Relaxed point defects in NbFeSi2 (Pbam)

Each is one defect in a periodic cell, named by the atoms that it adds and removes. Nearby atoms may have rearranged, and its site needn't be the most stable one. Unless it was free, the lattice is the bulk crystal's, which may come from another functional.

One Fe vacancy (Fe23Nb24Si48, net moment 1.6 μB), relaxed in r2SCAN:
95
Lattice="8.6517 0 7.536 0 -9.656 -7.536 17.3034 -19.3121 -15.072" pbc="T T T"
Si 18.707 -27.226 -20.004
Si 16.931 -25.316 -18.832
Nb 23.12 -28.494 -16.919
Fe 20.868 -26.594 -16.948
Nb 18.792 -24.614 -16.928
Nb 15.81 -23.679 -16.923
Si 24.887 -27.923 -15.066
Nb 23.075 -25.879 -15.077
Si 20.562 -25.173 -15.071
Si 17.648 -22.991 -15.1
Nb 15.861 -21.053 -15.082
Si 13.331 -20.454 -15.076
Fe 25.195 -26.496 -13.194
Fe 21.626 -24.153 -13.238
Fe 18.067 -21.773 -13.201
Fe 17.306 -19.309 -13.237
Nb 14.467 -18.839 -13.226
Fe 12.212 -16.955 -13.193
Si 20.216 -22.407 -12.464
Si 15.913 -21.058 -12.465
Si 10.052 -17.571 -12.469
Si 14.377 -16.232 -12.47
Si 22.604 -23.143 -11.312
Si 22.018 -20.479 -11.313
Si 18.292 -20.339 -11.301
Si 16.311 -18.306 -11.308
Si 12.596 -18.148 -11.298
Si 8.279 -15.655 -11.305
Si 11.98 -15.482 -11.311
Si 20.225 -22.399 -10.135
Si 18.707 -17.563 -10.143
Si 14.379 -16.232 -10.144
Fe 22.414 -21.683 -9.425
Nb 20.134 -19.785 -9.388
Fe 17.312 -19.312 -9.378
Nb 14.471 -18.84 -9.385
Fe 12.205 -16.932 -9.418
Fe 16.531 -16.863 -9.409
Nb 10.136 -14.95 -9.37
Fe 12.976 -14.483 -9.375
Nb 7.16 -14.006 -9.369
Fe 9.412 -12.123 -9.373
Si 16.246 -18.289 -7.531
Si 21.277 -18.182 -7.537
Nb 18.752 -17.574 -7.542
Nb 14.432 -16.223 -7.538
Si 16.962 -15.625 -7.535
Si 11.92 -15.514 -7.532
Si 14.04 -13.451 -7.535
Nb 11.529 -12.74 -7.52
Nb 7.181 -11.408 -7.534
Si 4.665 -10.798 -7.535
Si 9.704 -10.714 -7.498
Si 9.004 -13.301 -7.432
Fe 16.546 -16.873 -5.658
Nb 18.787 -14.955 -5.694
Fe 13.005 -14.498 -5.694
Nb 15.824 -14.022 -5.692
Fe 13.783 -12.024 -5.665
Nb 11.484 -10.146 -5.685
Fe 8.656 -9.71 -5.686
Nb 5.817 -9.192 -5.688
Fe 3.552 -7.288 -5.662
Si 11.58 -12.737 -4.958
Si 7.255 -11.447 -4.954
Si 5.741 -6.588 -4.929
Si 13.961 -13.471 -3.776
Si 17.673 -13.312 -3.757
Si 13.36 -10.819 -3.774
Si 7.659 -8.641 -3.758
Si 3.946 -8.494 -3.769
Si 3.346 -5.839 -3.771
Si 9.62 -10.582 -3.74
Si 11.561 -12.727 -2.63
Si 15.899 -11.399 -2.602
Si 10.049 -7.906 -2.604
Si 5.732 -6.56 -2.606
Fe 13.731 -12.025 -1.89
Fe 7.882 -7.185 -1.868
Nb 11.496 -10.115 -1.831
Fe 8.647 -9.637 -1.815
Fe 4.316 -4.822 -1.849
Si 12.636 -8.515 -0.001
Nb 10.101 -7.91 0.003
Si 8.313 -5.945 0.009
Si 5.368 -3.798 -0.003
Nb 2.864 -3.088 -0.009
Si 1.064 -1.051 -0.019
Nb 2.828 -0.473 1.843
Nb 10.165 -5.262 1.875
Nb 7.15 -4.329 1.864
Fe 5.055 -2.383 1.875
Si 9 -3.664 3.701
Si 7.265 -1.728 4.917
Fe 9.413 -2.457 5.579
